Relaxed surfaces of BeS (P63/mmc)

Miller indices refer to the conventional cell with roughly a = 3.3 Å, c = 5.3 Å. A slab's termination, or an adsorbate's site, needn't be the most stable one. Unless it was free, the lattice is the bulk crystal's, which may come from another functional.

A (11-24) slab (20 Be and 20 S atoms), relaxed in r2SCAN with the first 16 atoms held:
40
Lattice="5.7169 0 0 0 8.4374 0 0 0 22.8503" pbc="T T F"
S 1.906 1.508 9.883
Be 2.858 3.618 9.883
S 3.811 5.727 9.883
Be 2.858 7.836 9.883
S 4.764 0.217 10.911
Be 0 2.327 10.911
S 0.953 4.436 10.911
Be 0 6.545 10.911
Be 2.858 1.035 11.939
S 3.811 3.145 11.939
Be 2.858 5.254 11.939
S 1.906 7.363 11.939
S 0.953 1.854 12.967
Be 0 3.963 12.967
S 4.764 6.072 12.967
Be 0 8.182 12.967
S 0.65 1.106 6.643
S 5.067 5.324 6.643
Be 0.104 3.39 7.239
Be 5.613 7.609 7.239
S 2.058 3.98 7.76
S 3.659 8.199 7.76
Be 2.221 1.223 7.857
Be 3.496 5.442 7.857
Be 5.129 0.83 8.83
Be 0.588 5.049 8.83
S 4.764 2.825 8.935
S 0.953 7.044 8.935
S 3.811 0.537 13.915
S 1.906 4.756 13.915
Be 3.447 2.532 14.02
Be 2.27 6.751 14.02
Be 0.637 2.139 14.994
Be 5.079 6.357 14.994
S 4.917 3.601 15.09
S 0.8 7.819 15.09
Be 2.962 4.191 15.611
Be 2.755 8.41 15.611
S 2.209 2.256 16.207
S 3.508 6.475 16.207

A (21-30) slab (20 Be and 20 S atoms), relaxed in r2SCAN with the first 16 atoms held:
40
Lattice="5.2548 0 0 0 8.7327 0 0 0 24.0437" pbc="T T F"
S 3.941 0 10.041
Be 0 6.861 10.401
Be 2.627 6.861 10.401
S 1.314 4.99 10.761
S 3.941 3.119 11.122
Be 0 1.248 11.482
Be 2.627 1.248 11.482
S 1.314 8.109 11.842
S 3.941 6.238 12.202
Be 0 4.366 12.562
Be 2.627 4.366 12.562
S 1.314 2.495 12.922
S 3.941 0.624 13.282
Be 0 7.485 13.642
Be 2.627 7.485 13.642
S 1.314 5.614 14.003
S 3.941 6.566 5.869
Be 2.689 6.07 7.251
Be 5.194 6.07 7.251
S 3.941 1.933 7.438
S 1.314 4.385 7.413
S 1.314 7.692 8.313
Be 2.68 0.772 8.457
Be 5.202 0.772 8.457
S 3.941 5.61 9.029
Be 0.134 3.898 9.163
Be 2.494 3.898 9.163
S 1.314 1.937 9.633
S 3.941 3.677 14.41
Be 2.761 1.716 14.88
Be 5.121 1.716 14.88
S 1.314 0.004 15.015
Be 0.053 4.842 15.587
Be 2.575 4.842 15.587
S 3.941 6.655 15.73
S 3.941 1.229 16.631
S 1.314 3.681 16.606
Be 0.061 8.277 16.792
Be 2.566 8.277 16.792
S 1.314 7.781 18.174

A (11-20) slab (14 Be and 14 S atoms), relaxed in r2SCAN with the first 16 atoms held:
28
Lattice="5.2548 0 0 0 5.7169 0 0 0 25.1522" pbc="T T F"
Be 0 0 10.101
Be 2.627 0 10.101
S 3.941 1.906 10.101
S 1.314 3.811 10.101
S 1.314 0.953 11.751
Be 0 2.858 11.751
Be 2.627 2.858 11.751
S 3.941 4.764 11.751
Be 0 0 13.401
Be 2.627 0 13.401
S 3.941 1.906 13.401
S 1.314 3.811 13.401
S 1.314 0.953 15.052
Be 0 2.858 15.052
Be 2.627 2.858 15.052
S 3.941 4.764 15.052
S 3.522 2.315 6.772
Be 2.851 0.605 7.489
Be 4.889 2.165 8.216
S 1.107 0.858 8.358
S 3.812 4.884 8.487
Be 2.745 3.113 8.646
Be 0.117 5.462 16.506
S 1.184 3.692 16.665
S 3.734 2 16.794
Be 2.261 0.694 16.937
Be 0.224 2.254 17.664
S 0.895 0.544 18.38
